Relaxed point defects in LaBiO3 (R3c)

Each is one defect in a periodic cell, named by the atoms that it adds and removes. Nearby atoms may have rearranged, and its site needn't be the most stable one. Unless it was free, the lattice is the bulk crystal's, which may come from another functional.

Ba in place of one La atom (BaBi12La11O36, charge +1), loosely relaxed in r2SCAN:
60
Lattice="-3.1715 1.8311 -9.8322 -6.343 -7.3243 -4.9161 -9.5145 5.4932 0" pbc="T T T"
Bi -12.672 -3.612 -13.875
O -10.591 -3.956 -12.874
O -13.574 -1.435 -12.926
O -17.35 0.137 -12.879
La -15.904 -1.782 -12.512
La -9.561 -1.847 -12.349
Bi -12.695 -0.008 -11.479
O -15.093 -0.286 -10.572
O -8.606 -3.197 -10.506
O -8.745 -0.272 -10.525
O -14.238 3.716 -10.501
O -11.2 -1.854 -10.435
O -11.808 2.178 -10.449
O -11.306 5.078 -10.402
La -15.847 1.888 -9.954
La -12.676 -3.657 -9.929
La -9.531 1.909 -9.856
Bi -15.873 -1.794 -9.157
Bi -9.471 -1.754 -9.047
Bi -12.664 3.586 -8.951
O -7.225 -5.043 -8.066
O -7.052 -2.124 -8.128
O -7.835 1.829 -8.057
O -14.065 1.854 -8.063
O -11.031 -3.666 -7.974
O -4.028 0.333 -8.002
O -10.391 0.391 -7.979
O -13.547 -2.194 -7.932
O -10.37 3.274 -7.928
La -9.505 -5.453 -7.461
La -6.325 0.045 -7.484
La -12.673 0.009 -7.399
Bi -6.33 -3.579 -6.605
Bi -3.206 1.821 -6.635
Bi -9.479 1.825 -6.527
O -11.212 5.433 -5.668
O -8.694 -4.025 -5.587
O -5.401 -1.459 -5.601
O -8.023 -0.171 -5.626
O -14.295 0.204 -5.569
O -11.756 1.379 -5.555
O -5.624 1.472 -5.576
O -8.575 4.133 -5.647
O -12.007 -1.92 -5.526
La -9.571 -1.875 -4.972
La -12.624 3.632 -5.04
Bi -6.348 -0.069 -4.166
Bi -12.801 0.097 -4.014
O -4.037 -3.369 -3.16
O -7.861 -1.951 -3.15
O -3.943 -0.368 -3.204
O -10.279 -0.341 -3.121
O -7.201 2.249 -3.103
O -10.969 3.612 -3.118
La -9.493 1.789 -2.511
Bi -3.194 -1.786 -1.695
Bi -6.355 3.652 -1.679
O -2.695 0.416 -0.704
O -5.201 2.182 -0.63
Ba -9.539 5.491 -0.333

Ba in place of one La atom (BaBi12La11O36, atomic moments summing to 0.9 μB), loosely relaxed in r2SCAN:
60
Lattice="-3.1715 1.8311 -9.8322 -6.343 -7.3243 -4.9161 -9.5145 5.4932 0" pbc="T T T"
Bi -12.716 -3.631 -13.914
O -13.597 -1.433 -12.963
O -10.509 -3.98 -12.892
O -17.306 0.064 -12.912
La -9.535 -1.863 -12.361
La -15.88 -1.809 -12.419
Bi -12.677 -0.017 -11.49
O -8.599 -3.233 -10.502
O -11.19 -1.867 -10.463
O -15.071 -0.316 -10.529
O -8.727 -0.312 -10.517
O -11.803 2.11 -10.458
O -14.287 3.648 -10.497
O -11.558 4.973 -10.461
La -12.661 -3.666 -9.924
La -15.837 1.857 -9.923
La -9.522 1.851 -9.868
Bi -15.848 -1.816 -9.1
Bi -9.477 -1.807 -9.049
Bi -12.645 3.615 -8.997
O -7.093 -2.14 -8.104
O -14.133 1.804 -8.055
O -7.821 1.8 -8.057
O -7.225 -5.092 -8.036
O -11.007 -3.699 -8.033
O -13.529 -2.162 -7.994
O -4.019 0.299 -8.006
O -10.374 0.385 -7.991
O -10.344 3.287 -7.969
La -9.517 -5.477 -7.452
La -6.322 0.019 -7.477
La -12.664 0.019 -7.414
Bi -3.185 1.817 -6.658
Bi -6.32 -3.617 -6.597
Bi -9.49 1.823 -6.543
O -8.728 -4.022 -5.591
O -5.423 -1.46 -5.601
O -8.021 -0.134 -5.612
O -14.295 0.198 -5.577
O -11.762 1.453 -5.567
O -5.588 1.464 -5.585
O -8.579 4.103 -5.621
O -11.198 5.421 -5.62
O -11.912 -1.596 -5.538
La -9.547 -1.862 -4.981
La -12.648 3.637 -5.009
Bi -6.342 -0.044 -4.155
Bi -12.729 0.031 -4.084
O -3.962 -0.363 -3.174
O -4.055 -3.306 -3.148
O -7.841 -1.951 -3.149
O -10.268 -0.349 -3.12
O -7.215 2.233 -3.141
O -10.964 3.616 -3.1
La -9.499 1.797 -2.509
Bi -3.199 -1.817 -1.691
Bi -6.356 3.636 -1.67
O -2.638 0.397 -0.691
O -5.073 2.005 -0.644
Ba -9.551 5.49 -0.347

Ca in place of one Bi atom (Bi11CaLa12O36, charge -1), loosely relaxed in r2SCAN:
60
Lattice="-3.1715 1.8311 -9.8322 -6.343 -7.3243 -4.9161 -9.5145 5.4932 0" pbc="T T T"
Bi -12.645 -3.649 -13.95
O -10.409 -3.94 -13.037
O -17.236 -0.007 -13.049
O -13.59 -1.405 -12.943
La -9.539 -1.895 -12.351
La -15.88 -1.775 -12.351
Bi -12.666 0.01 -11.494
O -11.219 -1.893 -10.476
O -8.703 -0.398 -10.474
O -15.068 -0.332 -10.471
O -11.744 2.229 -10.55
O -14.384 3.565 -10.528
O -11.909 5.146 -10.534
O -8.719 -3.403 -10.439
La -6.382 -3.675 -9.901
La -9.496 1.825 -9.895
La -3.186 1.837 -9.802
Bi -12.72 3.709 -9.06
Bi -9.52 -1.871 -9.027
Bi -15.888 -1.809 -9.022
O -13.465 -2.161 -8.055
O -4.084 0.283 -8.132
O -14.209 1.77 -8.056
O -7.258 -5.075 -8.027
O -11.019 -3.726 -8.043
O -7.141 -2.152 -8.044
O -10.399 0.412 -8.038
O -7.811 1.777 -8.012
O -10.295 3.346 -8.023
La -12.684 0.023 -7.462
La -6.295 0.016 -7.433
Bi -6.347 -3.664 -6.588
Bi -9.532 1.849 -6.583
Ca -3.173 1.822 -6.551
O -8.753 -3.983 -5.599
O -11.768 -1.412 -5.607
O -5.438 -1.438 -5.57
O -14.378 -0.039 -5.606
O -11.907 1.529 -5.643
O -8.665 4.079 -5.55
O -7.986 -0.023 -5.542
O -5.379 1.479 -5.519
O -11.277 5.583 -5.523
La -9.492 -1.806 -4.975
La -6.347 3.646 -4.989
La -12.67 3.673 -4.994
Bi -12.718 -0.043 -4.142
Bi -6.29 0.011 -4.112
O -11.014 3.581 -3.154
O -4.082 -3.276 -3.105
O -7.82 -1.925 -3.116
O -3.968 -0.363 -3.105
O -10.291 -0.349 -3.124
O -7.229 2.244 -3.146
La -9.503 1.817 -2.543
La -3.199 1.82 -2.513
Bi -3.171 -1.861 -1.673
Bi -6.353 3.668 -1.673
O -2.3 0.407 -0.673
O -4.892 1.767 -0.705

Ca in place of one Bi atom (Bi11CaLa12O36, charge +1), loosely relaxed in r2SCAN:
60
Lattice="-3.1715 1.8311 -9.8322 -6.343 -7.3243 -4.9161 -9.5145 5.4932 0" pbc="T T T"
Bi -12.682 -3.645 -13.956
O -17.296 0.043 -13.054
O -10.825 -3.903 -12.908
O -13.441 -1.955 -12.873
La -9.586 -1.865 -12.301
La -15.858 -1.81 -12.312
Bi -6.368 -0.072 -11.489
Bi -12.57 0.087 -11.378
O -11.715 2.062 -10.609
O -14.365 3.492 -10.564
O -11.955 5.102 -10.58
O -8.758 -3.402 -10.463
O -15.091 -0.365 -10.491
O -11.196 -1.806 -10.396
O -8.691 -0.373 -10.437
La -12.707 -3.649 -10.024
La -6.408 -3.701 -9.923
La -9.478 1.836 -9.845
Bi -9.499 -1.885 -8.989
Bi -15.911 -1.798 -8.989
Bi -12.79 3.727 -9.049
O -4.063 0.24 -8.162
O -11.02 -3.745 -8.07
O -13.447 -2.131 -8.098
O -7.071 -2.123 -8.064
O -14.163 1.743 -8.054
O -7.262 -5.028 -8.022
O -10.253 0.448 -8.007
O -7.451 2.185 -7.963
O -10.32 3.343 -7.987
La -12.627 0.011 -7.453
La -6.294 0.063 -7.407
Bi -12.713 -3.634 -6.674
Bi -6.293 -3.623 -6.605
Ca -3.202 1.797 -6.489
Bi -9.649 1.923 -6.459
O -11.758 1.566 -5.654
O -11.757 -1.432 -5.584
O -5.425 -1.391 -5.58
O -14.357 -0.054 -5.607
O -8.736 -4.012 -5.517
O -7.988 -0.006 -5.539
O -5.355 1.483 -5.487
O -8.763 4.068 -5.498
O -11.308 5.61 -5.499
La -9.447 -1.797 -4.962
La -3.17 -1.792 -4.964
Bi -12.75 -0.107 -4.106
Bi -6.278 0.052 -4.095
O -7.267 2.266 -3.217
O -4.124 -3.279 -3.092
O -7.847 -1.923 -3.075
O -10.336 -0.51 -3.115
O -3.965 -0.361 -3.055
O -11.024 3.553 -3.139
La -9.529 1.78 -2.582
La -3.176 1.828 -2.538
O -2.294 0.437 -0.597
O -4.826 1.79 -0.61
La -9.514 5.433 -0.03

Ca in place of one Bi atom (Bi11CaLa12O36, atomic moments summing to 0.9 μB), loosely relaxed in r2SCAN:
60
Lattice="-3.1715 1.8311 -9.8322 -6.343 -7.3243 -4.9161 -9.5145 5.4932 0" pbc="T T T"
Bi -12.675 -3.631 -13.956
O -10.587 -3.927 -12.994
O -17.29 0.028 -13.047
O -13.522 -1.605 -12.926
La -9.546 -1.873 -12.335
La -15.898 -1.769 -12.348
Bi -12.637 -0.002 -11.466
O -11.75 2.155 -10.569
O -11.93 5.128 -10.557
O -8.737 -3.401 -10.454
O -11.212 -1.86 -10.454
O -8.697 -0.385 -10.465
O -15.08 -0.343 -10.496
O -14.383 3.537 -10.55
La -6.393 -3.686 -9.915
La -9.506 1.826 -9.881
La -3.188 1.804 -9.825
Bi -12.75 3.706 -9.066
Bi -9.507 -1.879 -9.018
Bi -15.891 -1.804 -9.022
O -11.02 -3.737 -8.052
O -13.455 -2.14 -8.072
O -7.123 -2.144 -8.058
O -4.084 0.264 -8.148
O -14.19 1.756 -8.062
O -7.259 -5.068 -8.03
O -10.315 0.44 -8.029
O -7.689 1.972 -7.969
O -10.314 3.36 -8.012
La -12.642 0.03 -7.46
La -6.295 0.032 -7.434
Bi -6.321 -3.658 -6.602
Bi -12.707 -3.633 -6.622
Ca -3.194 1.802 -6.535
Bi -9.542 1.906 -6.546
O -8.751 -3.99 -5.58
O -11.766 -1.428 -5.609
O -5.432 -1.42 -5.585
O -14.378 -0.044 -5.612
O -7.984 -0.01 -5.553
O -11.848 1.532 -5.643
O -8.692 4.082 -5.551
O -5.372 1.482 -5.513
O -11.285 5.587 -5.524
La -9.473 -1.796 -4.989
La -12.672 3.678 -4.991
La -6.351 3.658 -5.018
Bi -12.725 -0.049 -4.144
Bi -6.278 0.027 -4.115
O -7.247 2.251 -3.17
O -11.01 3.567 -3.155
O -4.094 -3.283 -3.109
O -7.825 -1.927 -3.11
O -10.315 -0.436 -3.134
O -3.966 -0.36 -3.097
La -9.516 1.783 -2.558
La -3.187 1.821 -2.515
Bi -3.172 -1.876 -1.676
O -2.311 0.41 -0.643
O -4.872 1.789 -0.647

Cu in place of one Bi atom (Bi11CuLa12O36, charge -2), loosely relaxed in r2SCAN:
60
Lattice="-3.1715 1.8311 -9.8322 -6.343 -7.3243 -4.9161 -9.5145 5.4932 0" pbc="T T T"
Bi -12.662 -3.673 -14
O -16.94 -0.101 -13.358
O -10.257 -3.917 -13.067
O -13.558 -1.45 -12.947
La -15.873 -1.789 -12.261
La -9.468 -1.876 -12.244
Bi -12.655 0.01 -11.478
O -11.776 2.162 -10.587
O -14.395 3.492 -10.554
O -11.924 5.096 -10.56
O -8.649 -3.18 -10.359
O -11.217 -1.815 -10.41
O -15.021 -0.371 -10.396
O -8.685 -0.31 -10.416
La -6.431 -3.718 -9.884
La -9.513 1.865 -9.912
La -12.671 -3.64 -9.81
La -12.628 7.266 -9.722
Bi -12.806 3.708 -9.062
Bi -9.518 -1.778 -8.947
O -4.255 0.16 -8.315
O -10.446 0.488 -8.089
O -14.247 1.816 -8.058
O -7.827 1.758 -8.051
O -7.247 -5.093 -8.017
O -10.99 -3.677 -7.97
O -13.439 -2.165 -7.98
O -7.189 -2.184 -7.975
O -10.24 3.371 -8.032
La -12.706 0.066 -7.509
La -6.391 -0.027 -7.419
Cu -4.435 2.281 -6.817
Bi -9.58 1.872 -6.594
Bi -6.356 -3.713 -6.547
Bi -12.675 -3.637 -6.515
O -11.671 -1.306 -5.697
O -14.363 -0.04 -5.662
O -11.9 1.614 -5.742
O -8.734 -3.994 -5.627
O -5.473 -1.447 -5.529
O -8.02 -0.053 -5.49
O -5.497 1.491 -5.508
O -11.132 5.383 -5.472
O -8.601 4.001 -5.441
La -9.485 -1.849 -4.968
La -12.677 3.701 -4.974
Bi -12.678 -0.08 -4.192
Bi -6.333 -0.07 -4.069
Bi -9.518 5.443 -4.029
O -4.076 -3.222 -3.061
O -7.764 -1.896 -3.095
O -10.307 -0.384 -3.141
O -3.968 -0.356 -3.066
O -10.993 3.548 -3.115
O -7.169 2.232 -3.035
La -3.184 1.831 -2.579
La -9.473 1.782 -2.548
Bi -3.127 -1.837 -1.631
O -2.231 0.441 -0.723
O -4.847 1.782 -0.703

Cu in place of one Bi atom (Bi11CuLa12O36), loosely relaxed in r2SCAN:
60
Lattice="-3.1715 1.8311 -9.8322 -6.343 -7.3243 -4.9161 -9.5145 5.4932 0" pbc="T T T"
Bi -12.782 -3.524 -14.069
O -13.688 -1.321 -13.109
O -17.625 0.015 -12.691
O -10.502 -4.376 -12.536
La -15.951 -1.668 -12.269
La -9.489 -2.148 -12.219
Bi -12.603 0.045 -11.588
Bi -6.302 -0.11 -11.434
O -11.574 2.112 -10.814
O -14.298 3.367 -10.655
O -11.185 -1.901 -10.496
O -8.721 -0.366 -10.435
O -15.02 -0.345 -10.418
O -8.673 -3.261 -10.275
La -9.474 1.834 -9.863
La -6.417 -3.7 -9.825
La -3.284 1.777 -9.705
Bi -12.748 3.666 -9.152
Bi -15.526 -1.847 -8.917
Bi -9.507 -1.786 -8.934
O -4.258 -0.041 -8.439
O -11.007 -3.722 -8.131
O -13.513 -2.019 -8.096
O -7.191 -5.117 -7.979
O -10.402 0.575 -7.978
O -14.233 1.848 -7.955
O -10.203 3.461 -7.981
O -7.189 -2.104 -7.942
O -7.708 1.907 -7.866
La -12.663 0.154 -7.377
La -6.25 0.038 -7.295
Bi -12.706 -3.644 -6.686
Cu -3.23 1.62 -6.601
Bi -6.425 -3.66 -6.503
Bi -9.447 2.02 -6.535
O -8.841 -3.927 -5.752
O -11.832 -1.329 -5.658
O -11.688 5.79 -5.706
O -4.866 1.376 -5.563
O -8.573 4.137 -5.602
O -11.978 1.566 -5.483
O -5.522 -1.509 -5.41
O -14.469 -0.022 -5.385
O -7.931 0.058 -5.437
La -6.034 3.44 -5.182
La -9.581 -1.756 -5.114
La -3.191 -1.665 -4.94
Bi -12.714 0.091 -4.085
Bi -6.437 -0.287 -3.889
O -10.18 -0.342 -3.258
O -7.19 2.348 -3.289
O -7.715 -2.048 -3.218
O -11.035 3.582 -3.14
O -4.07 -3.405 -2.973
O -4.019 -0.477 -2.977
La -9.451 1.821 -2.652
La -3.157 1.762 -2.703
O -8.705 3.326 -0.769
O -2.286 0.505 -0.68
O -4.895 1.809 -0.734

Cu in place of one Bi atom (Bi11CuLa12O36, charge -4), loosely relaxed in r2SCAN:
60
Lattice="-3.1715 1.8311 -9.8322 -6.343 -7.3243 -4.9161 -9.5145 5.4932 0" pbc="T T T"
O -16.575 -0.624 -14.201
O -10.3 -3.952 -12.956
O -13.586 -1.53 -12.792
La -9.593 -1.755 -12.294
La -15.904 -1.748 -12.203
Cu -8.589 -4.415 -11.992
Bi -6.371 -0.064 -11.483
Bi -12.718 0.016 -11.332
O -11.716 2.171 -10.7
O -8.723 -0.335 -10.532
O -14.41 3.414 -10.549
O -11.246 -1.865 -10.438
O -8.709 -3.244 -10.348
O -15.047 -0.391 -10.305
La -9.466 1.852 -9.987
La -6.442 -3.728 -9.798
La -3.231 1.751 -9.674
Bi -12.765 3.656 -9.138
Bi -6.357 3.587 -8.975
Bi -9.649 -1.87 -8.915
O -4.189 0.03 -8.314
O -10.9 -3.74 -8.198
O -10.502 0.568 -8.2
O -7.752 1.708 -8.159
O -10.109 3.447 -8.121
O -13.539 -2.145 -7.985
O -14.258 1.817 -7.985
O -7.272 -5.101 -7.948
O -7.237 -2.187 -7.934
La -6.321 -0.02 -7.368
La -12.692 0.105 -7.305
Bi -9.626 1.923 -6.657
Bi -6.398 -3.655 -6.467
Bi -12.753 -3.4 -6.365
O -11.449 -1.619 -6.144
O -11.786 1.905 -5.987
O -14.471 -0.047 -5.556
O -8.721 -4.011 -5.529
O -5.53 -1.482 -5.533
O -5.659 1.414 -5.546
O -11.181 5.464 -5.464
O -8.139 -0.107 -5.438
O -8.669 4.007 -5.437
La -3.227 -1.73 -5.002
La -9.564 -1.893 -4.853
La -6.334 3.579 -4.914
Bi -6.472 0.076 -4.047
Bi -9.541 5.414 -3.974
Bi -13.002 -0.22 -3.856
O -7.325 2.098 -3.27
O -11.068 3.511 -3.156
O -4.114 -3.284 -3.135
O -7.907 -1.876 -2.993
O -10.478 -0.496 -2.992
O -3.979 -0.361 -3.006
La -9.549 1.732 -2.638
La -3.203 1.837 -2.509
O -8.884 3.254 -0.871
O -4.8 1.824 -0.652
O -2.273 0.365 -0.637

Cu in place of one Bi atom (Bi11CuLa12O36, charge -3, atomic moments summing to 0.8 μB), loosely relaxed in r2SCAN:
60
Lattice="-3.1715 1.8311 -9.8322 -6.343 -7.3243 -4.9161 -9.5145 5.4932 0" pbc="T T T"
O -16.886 -0.155 -13.45
O -9.988 -3.922 -13.095
O -13.526 -1.484 -12.865
La -9.464 -1.846 -12.233
Bi -12.669 0.028 -11.415
Bi -6.315 -0.002 -11.439
O -11.803 2.147 -10.584
O -14.417 3.491 -10.558
O -11.944 5.051 -10.571
O -8.654 -3.197 -10.356
O -11.168 -1.771 -10.392
O -15.074 -0.374 -10.426
O -8.626 -0.33 -10.37
La -6.437 -3.727 -9.878
La -12.672 -3.595 -9.882
La -9.542 1.835 -9.933
La -12.636 7.251 -9.758
Bi -12.835 3.672 -9.04
Bi -9.505 -1.817 -8.918
Bi -6.359 3.524 -8.767
O -4.243 0.138 -8.299
O -13.454 -2.099 -8.145
O -10.4 0.463 -8.07
O -14.224 1.781 -8.122
O -7.801 1.846 -8.098
O -7.248 -5.102 -7.993
O -11.01 -3.682 -8.03
O -7.13 -2.172 -7.977
O -10.29 3.344 -8.037
La -12.703 0.042 -7.552
La -6.383 -0.003 -7.412
La -9.536 5.503 -7.354
La -9.545 -5.459 -7.296
Cu -4.385 2.298 -6.867
Bi -9.674 1.885 -6.552
Bi -6.388 -3.707 -6.532
O -11.876 1.678 -5.771
O -8.6 -3.87 -5.685
O -11.619 -1.265 -5.711
O -14.32 -0.119 -5.742
O -5.497 -1.395 -5.504
O -8.024 -0.022 -5.469
O -5.476 1.501 -5.546
O -8.633 4.007 -5.489
O -11.146 5.388 -5.509
La -3.188 -1.74 -4.955
La -9.464 -1.864 -4.915
Bi -12.707 -0.127 -4.221
Bi -6.328 0.018 -4.055
Bi -9.51 5.446 -4.043
O -7.286 2.302 -3.163
O -4.093 -3.189 -3.073
O -10.363 -0.419 -3.086
O -10.999 3.557 -3.108
O -7.781 -1.835 -3.024
O -3.935 -0.329 -3.036
La -9.534 1.77 -2.547
Bi -6.378 3.622 -1.655
O -5.21 1.794 -0.98
O -2.287 0.396 -0.58

Cu in place of one Bi atom (Bi11CuLa12O36, charge -1, atomic moments summing to 0.9 μB), loosely relaxed in r2SCAN:
60
Lattice="-3.1715 1.8311 -9.8322 -6.343 -7.3243 -4.9161 -9.5145 5.4932 0" pbc="T T T"
O -16.919 -0.066 -13.399
O -10.21 -3.974 -13.025
O -13.575 -1.436 -12.942
La -9.471 -1.883 -12.269
La -15.917 -1.782 -12.275
Bi -12.703 -0.042 -11.48
O -11.251 -1.907 -10.46
O -14.439 3.581 -10.488
O -11.97 5.124 -10.503
O -8.697 -3.255 -10.382
O -14.993 -0.364 -10.422
O -8.731 -0.347 -10.427
O -11.861 2.232 -10.41
La -6.44 -3.703 -9.905
La -9.523 1.844 -9.9
Bi -6.336 3.631 -9.103
Bi -9.562 -1.833 -8.976
Bi -12.776 3.665 -9.026
O -10.427 0.469 -8.097
O -14.231 1.828 -8.078
O -7.836 1.773 -8.066
O -7.216 -5.094 -8.031
O -11.02 -3.715 -7.98
O -13.442 -2.182 -7.987
O -7.222 -2.204 -7.992
O -4.22 0.499 -8.049
O -10.318 3.365 -8.034
La -9.51 -5.491 -7.528
La -12.696 0.063 -7.536
La -6.463 -0.055 -7.444
Cu -4.226 2.012 -6.879
Bi -6.344 -3.702 -6.555
Bi -9.624 1.875 -6.582
Bi -12.666 -3.637 -6.512
O -11.892 1.642 -5.778
O -11.655 -1.292 -5.712
O -14.336 -0.013 -5.688
O -8.744 -3.996 -5.624
O -5.485 -1.442 -5.564
O -7.999 -0.034 -5.532
O -5.423 1.492 -5.531
O -8.636 4.005 -5.455
O -11.158 5.467 -5.479
La -9.472 -1.834 -4.979
La -12.679 3.735 -5.002
La -15.761 -1.828 -4.893
La -6.374 3.649 -4.896
Bi -12.658 -0.062 -4.201
Bi -6.322 -0.083 -4.071
Bi -9.528 5.464 -4.042
O -4.086 -3.208 -3.088
O -7.764 -1.881 -3.108
O -10.294 -0.375 -3.105
O -3.985 -0.339 -3.101
O -11.007 3.57 -3.122
O -7.21 2.22 -3.006
La -9.519 1.81 -2.497
Bi -3.156 -1.824 -1.65
O -2.226 0.451 -0.742
O -4.843 1.762 -0.694

Pb in place of one La atom (Bi12La11O36Pb, charge +1), loosely relaxed in r2SCAN:
60
Lattice="-3.1715 1.8311 -9.8322 -6.343 -7.3243 -4.9161 -9.5145 5.4932 0" pbc="T T T"
Bi -12.562 -3.651 -13.968
O -10.19 -4.011 -12.993
O -17.398 -0.148 -12.992
O -13.515 -1.482 -12.936
La -9.474 -1.785 -12.355
Bi -12.685 -0.028 -11.518
Bi -9.511 -5.494 -11.441
O -8.632 -3.269 -10.498
O -11.215 -1.892 -10.527
O -15.064 -0.359 -10.513
O -8.719 -0.341 -10.481
O -11.746 2.42 -10.531
O -14.373 3.628 -10.529
O -12.025 5.398 -10.511
La -15.85 1.836 -9.927
La -9.489 1.848 -9.898
Pb -3.166 1.827 -9.691
Bi -9.534 -1.829 -9.054
Bi -12.723 3.723 -9.069
O -7.241 -5.064 -8.105
O -13.45 -2.184 -8.072
O -10.433 0.412 -8.058
O -4.105 0.494 -8.064
O -14.154 1.788 -8.087
O -11.022 -3.733 -8.028
O -7.157 -2.183 -8.005
O -7.852 1.786 -7.972
O -10.316 3.331 -8.039
La -9.504 -5.476 -7.479
La -12.701 -0.006 -7.499
La -6.385 -0.005 -7.405
La -9.49 5.454 -7.423
Bi -6.361 -3.708 -6.617
Bi -12.728 -3.62 -6.617
Bi -9.541 1.837 -6.587
O -8.67 -3.996 -5.589
O -11.798 -1.469 -5.602
O -5.477 -1.421 -5.55
O -14.51 -0.304 -5.587
O -12.089 1.409 -5.61
O -5.513 1.487 -5.566
O -8.656 4.039 -5.571
O -11.224 5.451 -5.582
O -8.041 -0.007 -5.537
La -9.492 -1.82 -5.003
La -12.711 3.642 -4.994
La -6.366 3.651 -5.009
Bi -12.72 -0.092 -4.145
Bi -6.33 0.019 -4.098
Bi -9.545 5.491 -4.111
O -11.009 3.567 -3.199
O -4.032 -3.256 -3.078
O -7.832 -1.864 -3.134
O -10.37 -0.365 -3.143
O -3.926 -0.325 -3.126
O -7.275 2.26 -3.144
La -9.532 1.816 -2.591
Bi -3.095 -1.818 -1.681
O -1.985 0.405 -0.674
O -4.688 1.657 -0.654

Pb in place of one La atom (Bi12La11O36Pb, charge -3), loosely relaxed in r2SCAN:
60
Lattice="-3.1715 1.8311 -9.8322 -6.343 -7.3243 -4.9161 -9.5145 5.4932 0" pbc="T T T"
O -13.574 -1.368 -12.96
O -10.997 -3.802 -12.438
O -16.741 0.585 -12.402
La -9.564 -1.855 -12.294
La -15.787 -1.696 -12.309
Bi -12.619 0.083 -11.444
O -11.643 2.121 -10.68
O -8.673 -0.336 -10.489
O -14.366 3.47 -10.516
O -8.738 -3.168 -10.41
O -11.196 -1.668 -10.376
O -14.927 -0.422 -10.36
O -11.875 5.005 -10.404
La -12.5 -3.687 -10.098
La -15.982 1.695 -10.045
La -9.443 1.838 -9.938
Bi -9.503 -1.756 -8.962
Bi -12.705 3.528 -8.993
Bi -6.44 3.633 -9.036
O -13.395 -2.132 -8.154
O -7.301 -5.151 -8.133
O -10.981 -3.712 -8.132
O -10.435 0.529 -8.077
O -14.276 1.665 -8.107
O -10.177 3.428 -8.1
O -7.165 -2.203 -8.033
O -7.786 1.748 -8.036
O -4.002 -0.405 -7.516
La -12.684 0.025 -7.454
La -6.379 -0.087 -7.33
Bi -3.159 1.802 -7.089
Bi -12.678 -3.654 -6.69
Bi -6.402 -3.747 -6.632
Bi -9.59 1.97 -6.594
O -11.918 1.784 -5.86
O -8.763 -4.036 -5.652
O -8.469 4.071 -5.656
O -11.736 -1.33 -5.63
O -11.04 5.391 -5.614
O -8.08 -0.073 -5.524
O -14.3 0.073 -5.47
O -5.59 1.336 -5.514
O -5.682 -1.576 -5.399
La -3.266 -1.63 -5.195
La -9.535 -1.856 -4.971
Bi -12.625 0.197 -4.094
Bi -9.395 5.391 -4.08
Bi -6.446 -0.036 -4.038
O -3.959 -0.388 -3.161
O -10.207 -0.313 -3.151
O -7.265 2.338 -3.223
O -11.038 3.467 -3.244
O -4.127 -3.302 -3.128
O -7.818 -1.95 -3.098
La -3.21 1.797 -2.601
La -9.478 1.823 -2.523
Bi -3.145 -1.898 -1.752
O -4.977 1.788 -0.896
O -2.426 0.351 -0.599
Pb -9.502 5.47 -0.41

Pb in place of one La atom (Bi12La11O36Pb, charge -2, atomic moments summing to 0.7 μB), loosely relaxed in r2SCAN:
60
Lattice="-3.1715 1.8311 -9.8322 -6.343 -7.3243 -4.9161 -9.5145 5.4932 0" pbc="T T T"
O -13.576 -1.389 -12.945
O -10.841 -3.843 -12.568
O -16.861 0.447 -12.488
La -9.563 -1.852 -12.302
La -15.804 -1.72 -12.273
Bi -12.626 0.069 -11.465
O -11.668 2.152 -10.655
O -8.68 -0.373 -10.489
O -14.382 3.506 -10.544
O -11.875 5.065 -10.486
O -8.74 -3.265 -10.426
O -11.219 -1.717 -10.391
O -14.928 -0.4 -10.35
La -12.581 -3.666 -10.033
La -15.939 1.727 -10.004
La -9.456 1.821 -9.924
Bi -12.695 3.584 -9.059
Bi -6.408 3.642 -9.069
Bi -9.51 -1.801 -8.982
O -7.278 -5.136 -8.111
O -11 -3.721 -8.121
O -13.444 -2.152 -8.123
O -7.147 -2.189 -8.068
O -10.416 0.474 -8.069
O -14.235 1.722 -8.105
O -10.233 3.404 -8.067
O -7.784 1.769 -8.042
O -3.981 -0.208 -7.647
La -12.689 0.017 -7.479
La -6.35 -0.063 -7.366
Bi -3.16 1.823 -6.792
Bi -12.694 -3.656 -6.663
Bi -6.386 -3.733 -6.635
Bi -9.571 1.914 -6.603
O -11.906 1.696 -5.797
O -8.756 -4.01 -5.653
O -11.751 -1.372 -5.644
O -14.339 0.033 -5.555
O -8.561 4.069 -5.603
O -11.14 5.487 -5.564
O -5.61 -1.541 -5.461
O -8.045 -0.068 -5.543
O -5.516 1.398 -5.537
La -3.238 -1.698 -5.133
La -9.532 -1.848 -4.975
Bi -6.387 -0.02 -4.076
Bi -12.652 0.129 -4.149
Bi -9.443 5.443 -4.06
O -3.966 -0.382 -3.162
O -10.254 -0.318 -3.152
O -7.25 2.303 -3.221
O -11.033 3.502 -3.243
O -4.11 -3.31 -3.141
O -7.81 -1.922 -3.11
La -9.484 1.829 -2.552
La -3.206 1.802 -2.585
Bi -3.138 -1.893 -1.751
O -4.948 1.76 -0.845
O -2.369 0.364 -0.648
Pb -9.518 5.482 -0.215
